Relaxed structures: Cr(110) on VN(110) (rock salt structure)

The metal film is strained to fit the substrate, and the learned potential PET-MAD placed it. DFT then relaxed the substrate's upper half and the film's two nearest planes, with the rest of the film rigid.

The substrate's slab alone (18 N and 18 V atoms), relaxed in r2SCAN+rVV10:
36
Lattice="2.894 4.0927 0 -5.788 4.0927 0 0 0 26.2168" pbc="T T F"
N -4.336 4.094 5.5
N -1.442 4.094 5.5
N 1.452 4.094 5.5
V -1.443 2.047 5.753
V -4.337 6.14 5.753
V -1.443 6.14 5.753
V -5.78 4.089 6.801
V -2.886 4.089 6.801
V 0.008 4.089 6.801
N 0.003 2.043 6.971
N -2.891 6.136 6.971
N 0.003 6.136 6.971
V -1.447 2.046 8.433
V 1.447 2.046 8.433
N -4.341 4.093 8.433
N -1.447 4.093 8.433
N 1.447 4.093 8.433
V -1.447 6.139 8.433
V -2.892 3.923 9.784
V 2.862 4.092 9.835
V 0.002 4.22 9.793
N 0.001 2.085 9.896
N -2.881 6.089 9.863
N -0.005 6.124 9.905
N -4.339 4.094 11.296
N -1.439 4.065 11.31
N 1.486 4.143 11.324
V -1.545 6.12 11.447
V -4.209 6.167 11.415
V -1.286 2.087 11.645
V -2.916 4.059 12.525
V 0.052 4.257 12.515
V -2.855 7.82 12.59
N -2.883 2.064 12.799
N 0.075 2.091 12.751
N -2.887 5.948 12.947

The substrate's slab alone (18 N and 18 V atoms), relaxed in r2SCAN+rVV10:
36
Lattice="2.894 4.0927 0 -5.788 4.0927 0 0 0 26.2168" pbc="T T F"
N -4.336 4.094 5.5
N -1.442 4.094 5.5
N 1.452 4.094 5.5
V -1.443 2.047 5.753
V -4.337 6.14 5.753
V -1.443 6.14 5.753
V -5.78 4.089 6.801
V -2.886 4.089 6.801
V 0.008 4.089 6.801
N 0.003 2.043 6.971
N -2.891 6.136 6.971
N 0.003 6.136 6.971
V -1.447 2.046 8.433
V 1.447 2.046 8.433
N -4.341 4.093 8.433
N -1.447 4.093 8.433
N 1.447 4.093 8.433
V -1.447 6.139 8.433
V -2.893 4.086 9.807
V 0.001 4.086 9.807
V -2.893 8.179 9.807
N -0.001 2.042 9.898
N -2.895 6.134 9.898
N -0.001 6.134 9.898
N -4.343 4.089 11.312
N -1.449 4.089 11.312
N 1.445 4.089 11.312
V -1.452 2.043 11.513
V 1.442 2.043 11.513
V -1.452 6.135 11.513
V -2.897 4.09 12.535
V -0.003 4.09 12.535
V 2.891 4.09 12.535
N -0.004 2.044 12.807
N -2.898 6.136 12.807
N -0.004 6.136 12.807

The strained film alone (24 Cr atoms), relaxed in r2SCAN+rVV10:
24
Lattice="2.894 4.0927 0 -5.788 4.0927 0 0 0 26.2168" pbc="T T F"
Cr -0.998 1.607 15.011
Cr 0.449 3.653 15.011
Cr -1.963 4.335 15.011
Cr -4.374 5.017 15.011
Cr -0.516 6.381 15.011
Cr -2.927 7.064 15.011
Cr 0.93 2.289 17.105
Cr -1.482 2.971 17.105
Cr -3.894 3.654 17.105
Cr 2.377 4.336 17.105
Cr -0.035 5.018 17.105
Cr -2.447 5.7 17.105
Cr -1 1.607 19.204
Cr 0.447 3.654 19.204
Cr -1.965 4.336 19.204
Cr -4.376 5.018 19.204
Cr -0.518 6.382 19.204
Cr -2.929 7.064 19.204
Cr 0.929 2.289 21.287
Cr -1.482 2.972 21.287
Cr -3.894 3.654 21.287
Cr 2.376 4.336 21.287
Cr -0.035 5.018 21.287
Cr -2.447 5.7 21.287

The substrate's slab alone (18 N and 18 V atoms), relaxed in r2SCAN+rVV10:
36
Lattice="2.894 4.0927 0 -5.788 4.0927 0 0 0 26.2168" pbc="T T F"
N -4.336 4.094 5.5
N -1.442 4.094 5.5
N 1.452 4.094 5.5
V -1.443 2.047 5.753
V -4.337 6.14 5.753
V -1.443 6.14 5.753
V -5.78 4.089 6.801
V -2.886 4.089 6.801
V 0.008 4.089 6.801
N 0.003 2.043 6.971
N -2.891 6.136 6.971
N 0.003 6.136 6.971
V -1.447 2.046 8.433
V 1.447 2.046 8.433
N -4.341 4.093 8.433
N -1.447 4.093 8.433
N 1.447 4.093 8.433
V -1.447 6.139 8.433
V -2.887 4.036 9.84
V 0.007 4.165 9.796
V -0.025 0.056 9.866
N 0.023 2.11 9.927
N -2.868 6.143 9.912
N 0.001 6.126 9.88
N -1.407 4.069 11.344
N -4.314 4.101 11.355
N 1.496 4.161 11.357
V -4.185 6.176 11.447
V -1.449 6.115 11.46
V -1.251 2.091 11.643
V -2.86 4.095 12.583
V 0.088 4.295 12.587
V -2.83 7.926 12.664
N -2.828 2.118 12.839
N 0.073 2.087 12.777
N -2.836 6.016 12.946
